Relaxed structures: Fm-3m HgF2(110) on P21/c Ca3WO6(010)

2 cells of HgF2(110) on 1 of Ca3WO6(010), with [001] along [100]; the film is strained by +1.7% and −0.4% in the plane and −1.0% along its normal. The learned potential PET-MAD placed the film on the substrate, for up to three pairs of terminations. DFT then relaxed up to 6 Å on each side of the interface, with the rest of the substrate held and the rest of the film rigid, and the same atoms of each slab alone.

The interface (21 Ca, 48 F, 24 Hg, 42 O and 7 W atoms), relaxed in r2SCAN+rVV10:
142
Lattice="5.5181 0 0 -0.049 7.967 0 0 0 56" pbc="T T F"
O 0.606 3.938 6.729
O 1.23 0.203 6.816
O 3.312 1.771 7.266
Ca 2.671 3.963 7.406
Ca 0.148 5.954 7.452
Ca -0.004 2.08 7.718
W 2.682 0.155 7.915
O 2.414 6.21 7.894
O 4.418 7.691 8.442
O 4.513 4.571 9.006
O 1.937 0.573 9.496
O 1.608 3.686 9.523
O 4.903 2.21 10.146
Ca 2.814 5.79 10.242
Ca 5.451 0.039 10.536
W -0.005 3.988 10.493
O 0.58 5.817 10.811
Ca 2.705 2.197 10.962
O 3.951 4.345 11.602
O 3.631 7.401 11.841
O 0.896 3.417 12.142
O 1.186 0.404 12.429
O 3.387 1.795 13.133
Ca 5.389 6.024 13.097
W 2.759 0 13.444
Ca 2.735 3.983 13.444
Ca 0.08 1.944 13.792
O 2.082 6.172 13.755
O 4.283 7.563 14.46
O 4.573 4.55 14.746
O 1.838 0.566 15.048
O 1.548 3.579 15.334
O 4.866 2.189 16.039
Ca 2.815 5.927 16.002
Ca 0 0 16.35
W -0.025 3.983 16.35
Ca 2.654 2.04 16.698
O 0.604 5.778 16.661
O 3.921 4.388 17.366
O 3.631 7.401 17.652
O 0.896 3.417 17.954
O 1.186 0.404 18.24
O 3.387 1.795 18.945
Ca 5.389 6.024 18.908
W 2.759 0 19.256
Ca 2.735 3.983 19.256
Ca 0.08 1.944 19.603
O 2.082 6.172 19.567
O 4.283 7.563 20.271
O 4.573 4.55 20.558
O 1.839 0.587 20.851
O 1.54 3.632 21.135
O 4.895 2.157 21.817
Ca 2.776 5.792 21.771
Ca -0.017 7.936 22.132
W 5.475 3.953 22.214
Ca 2.694 2.138 22.442
O 0.568 5.748 22.564
O 3.854 4.272 23.151
O 3.58 7.392 23.281
O 0.904 3.336 23.745
O 1.109 0.334 24.115
O 3.348 1.715 24.693
W 2.717 7.875 24.814
Ca -0.001 5.964 24.899
Ca 2.691 3.884 25.183
O 2.243 6.133 25.27
Ca 0.058 1.901 25.671
O 4.359 7.667 25.933
O 4.792 4.13 25.975
F 1.847 0.476 26.589
F 1.802 3.065 27.146
F 0.47 6.138 27.833
F 4.983 1.918 27.914
Hg 4.175 4.29 27.868
Hg 4.026 7.675 27.957
Hg 1.319 2.107 29.279
F 2.695 0.15 29.568
F 2.941 4.335 29.572
F 5.441 0.124 29.849
F 0.11 3.988 29.843
Hg 1.209 6.091 29.83
F 2.472 2.177 31.349
Hg 3.98 0.191 31.65
Hg 4.008 4.029 31.641
F 2.545 6.142 31.591
F 5.281 2.09 31.742
F 5.244 6.069 31.695
F 2.616 0.122 33.543
F 5.375 0.122 33.543
Hg 1.225 2.114 33.543
F 2.592 4.105 33.543
F 5.351 4.105 33.543
Hg 1.2 6.097 33.543
Hg 3.996 0.122 35.483
F 2.604 2.114 35.483
F 5.363 2.114 35.483
Hg 3.971 4.105 35.483
F 2.58 6.097 35.483
F 5.339 6.097 35.483
F 2.616 0.122 37.422
F 5.375 0.122 37.422
Hg 1.225 2.114 37.422
F 2.592 4.105 37.422
F 5.351 4.105 37.422
Hg 1.2 6.097 37.422
Hg 3.996 0.122 39.362
F 2.604 2.114 39.362
F 5.363 2.114 39.362
Hg 3.971 4.105 39.362
F 2.58 6.097 39.362
F 5.339 6.097 39.362
F 2.616 0.122 41.302
F 5.375 0.122 41.302
Hg 1.225 2.114 41.302
F 2.592 4.105 41.302
F 5.351 4.105 41.302
Hg 1.2 6.097 41.302
Hg 3.996 0.122 43.242
F 2.604 2.114 43.242
F 5.363 2.114 43.242
Hg 3.971 4.105 43.242
F 2.58 6.097 43.242
F 5.339 6.097 43.242
F 2.604 0.041 45.176
F 5.385 0.204 45.175
Hg 1.229 2.112 45.175
F 2.58 4.025 45.176
F 5.361 4.187 45.175
Hg 1.204 6.095 45.175
F 2.658 1.911 47.109
F 5.318 2.323 47.108
F 2.633 5.894 47.109
F 5.294 6.306 47.108
Hg 3.999 0.123 47.183
Hg 3.975 4.107 47.183
Hg 1.23 2.119 49.102
Hg 1.205 6.102 49.102
F 5.43 0.545 49.219
F 2.535 3.701 49.21
F 5.406 4.528 49.219
F 2.511 7.684 49.21

The strained slab of Fm-3m HgF2(110) alone (48 F and 24 Hg atoms), relaxed in r2SCAN+rVV10:
72
Lattice="5.5181 0 0 -0.049 7.967 0 0 0 35.84" pbc="T T F"
F 5.31 1.681 7.141
F 2.676 2.519 7.129
F 5.288 5.664 7.142
F 2.65 6.504 7.132
Hg 4.005 0.108 7.244
Hg 3.986 4.089 7.243
F 2.585 0.313 9.207
Hg 1.232 2.103 9.158
F 5.399 3.885 9.211
F 2.562 4.3 9.22
Hg 1.21 6.085 9.162
F 5.38 7.866 9.212
Hg 4 0.103 11.149
F 5.359 2.016 11.128
F 2.619 2.179 11.142
F 5.334 5.997 11.128
F 2.596 6.163 11.14
Hg 3.974 4.086 11.152
F 2.621 0.106 13.072
F 5.38 0.106 13.072
Hg 1.229 2.098 13.072
F 2.596 4.09 13.072
F 5.355 4.09 13.072
Hg 1.204 6.081 13.072
Hg 4 0.106 15.012
F 2.608 2.098 15.012
F 5.367 2.098 15.012
Hg 3.976 4.09 15.012
F 2.584 6.081 15.012
F 5.343 6.081 15.012
F 2.621 0.106 16.951
F 5.38 0.106 16.951
Hg 1.229 2.098 16.951
F 2.596 4.09 16.951
F 5.355 4.09 16.951
Hg 1.204 6.081 16.951
Hg 4 0.106 18.891
F 2.608 2.098 18.891
F 5.367 2.098 18.891
Hg 3.976 4.09 18.891
F 2.584 6.081 18.891
F 5.343 6.081 18.891
F 2.621 0.106 20.831
F 5.38 0.106 20.831
Hg 1.229 2.098 20.831
F 2.596 4.09 20.831
F 5.355 4.09 20.831
Hg 1.204 6.081 20.831
Hg 4 0.106 22.771
F 2.608 2.098 22.771
F 5.367 2.098 22.771
Hg 3.976 4.09 22.771
F 2.584 6.081 22.771
F 5.343 6.081 22.771
F 2.608 0.025 24.705
F 5.389 0.188 24.704
Hg 1.233 2.096 24.704
F 2.584 4.009 24.705
F 5.365 4.171 24.704
Hg 1.209 6.08 24.704
F 2.662 1.895 26.639
F 5.323 2.307 26.637
F 2.638 5.878 26.639
F 5.298 6.29 26.637
Hg 4.003 0.108 26.713
Hg 3.979 4.091 26.713
Hg 1.234 2.103 28.631
Hg 1.209 6.086 28.631
F 5.434 0.529 28.748
F 2.539 3.685 28.739
F 5.41 4.512 28.748
F 2.515 7.668 28.739

The interface (21 Ca, 48 F, 24 Hg, 42 O and 7 W atoms), relaxed in r2SCAN+rVV10:
142
Lattice="5.5181 0 0 -0.049 7.967 0 0 0 57.6" pbc="T T F"
O 3.749 7.2 7.203
O 1.146 0.306 7.723
O 3.401 1.782 8.346
Ca -0.034 6.349 8.486
W 2.743 7.961 8.462
Ca 2.848 3.916 8.792
O 2.144 6.034 8.896
Ca 0.05 1.694 9.183
O 4.71 4.478 9.809
O 4.231 7.63 9.779
O 1.778 0.382 10.293
O 1.512 3.42 10.473
Ca 2.775 6.134 11.116
O 4.821 2.172 11.312
W 5.488 3.963 11.546
Ca 5.458 7.935 11.613
Ca 2.615 1.905 11.85
O 0.619 5.74 11.83
O 3.917 4.434 12.481
O 3.631 7.401 12.846
O 0.896 3.417 13.148
O 1.186 0.404 13.434
O 3.387 1.795 14.139
Ca 5.389 6.024 14.102
W 2.759 0 14.45
Ca 2.735 3.983 14.45
Ca 0.08 1.944 14.797
O 2.082 6.172 14.761
O 4.283 7.563 15.466
O 4.573 4.55 15.752
O 1.838 0.566 16.054
O 1.548 3.579 16.34
O 4.866 2.189 17.044
Ca 2.815 5.927 17.008
Ca 0 0 17.355
W -0.025 3.983 17.355
Ca 2.654 2.04 17.703
O 0.604 5.778 17.667
O 3.921 4.388 18.371
O 3.631 7.401 18.657
O 0.896 3.417 18.959
O 1.186 0.404 19.245
Ca 5.389 6.024 19.913
O 3.387 1.795 19.95
W 2.759 0 20.261
Ca 2.735 3.983 20.261
Ca 0.08 1.944 20.609
O 2.082 6.172 20.572
O 4.283 7.563 21.277
O 4.573 4.55 21.563
O 1.857 0.58 21.872
O 1.551 3.572 22.137
O 4.871 2.197 22.844
Ca 2.841 5.944 22.83
Ca 0.022 0.031 23.137
W -0.012 3.981 23.156
O 0.614 5.801 23.412
Ca 2.68 2.086 23.535
O 3.939 4.4 24.192
O 3.71 7.454 24.486
O 0.92 3.443 24.752
O 1.209 0.455 25.065
Ca 5.411 6.032 25.577
O 3.377 1.809 25.755
Ca 2.708 4.019 26.142
W 2.671 7.963 26.059
O 2.107 6.199 26.199
Ca 0.01 1.926 26.461
F 4.754 4.372 26.972
O 4.506 7.604 26.955
O 2.019 0.488 27.741
F 1.517 3.132 27.758
F 4.643 2.042 28.667
Hg 5.232 7.521 28.823
F 1.68 5.674 28.911
Hg 0.007 4.171 29.128
Hg 2.436 1.617 29.596
F 0.755 7.696 30.625
F 3.572 7.802 30.635
F 1.509 3.281 30.689
F 4.077 4.156 30.704
Hg 2.36 5.793 30.96
F 3.647 1.846 32.621
F 0.796 5.639 32.62
Hg 5.095 3.599 32.724
Hg 4.941 7.868 32.676
F 0.874 1.677 32.767
F 3.653 5.85 32.753
Hg 2.272 1.763 34.619
F 0.88 3.754 34.619
F 3.639 3.754 34.619
Hg 2.247 5.746 34.619
F 0.855 7.738 34.619
F 3.614 7.738 34.619
F 0.892 1.763 36.559
F 3.651 1.763 36.559
Hg 5.018 3.754 36.559
F 0.868 5.746 36.559
F 3.627 5.746 36.559
Hg 4.994 7.738 36.559
Hg 2.272 1.763 38.499
F 0.88 3.754 38.499
F 3.639 3.754 38.499
Hg 2.247 5.746 38.499
F 0.855 7.738 38.499
F 3.614 7.738 38.499
F 0.892 1.763 40.438
F 3.651 1.763 40.438
Hg 5.018 3.754 40.438
F 0.868 5.746 40.438
F 3.627 5.746 40.438
Hg 4.994 7.738 40.438
Hg 2.272 1.763 42.378
F 0.88 3.754 42.378
F 3.639 3.754 42.378
Hg 2.247 5.746 42.378
F 0.855 7.738 42.378
F 3.614 7.738 42.378
F 0.892 1.763 44.318
F 3.651 1.763 44.318
Hg 5.018 3.754 44.318
F 0.868 5.746 44.318
F 3.627 5.746 44.318
Hg 4.994 7.738 44.318
Hg 2.276 1.761 46.251
F 3.627 3.674 46.252
F 0.89 3.836 46.251
Hg 2.251 5.744 46.251
F 3.602 7.657 46.252
F 0.865 7.82 46.251
F 3.705 1.56 48.186
F 0.847 1.972 48.185
F 3.68 5.543 48.186
F 0.823 5.955 48.185
Hg 5.022 3.756 48.26
Hg 4.997 7.74 48.26
Hg 2.277 1.768 50.178
Hg 2.252 5.751 50.178
F 0.959 0.194 50.295
F 3.582 3.35 50.286
F 0.934 4.177 50.295
F 3.558 7.333 50.286
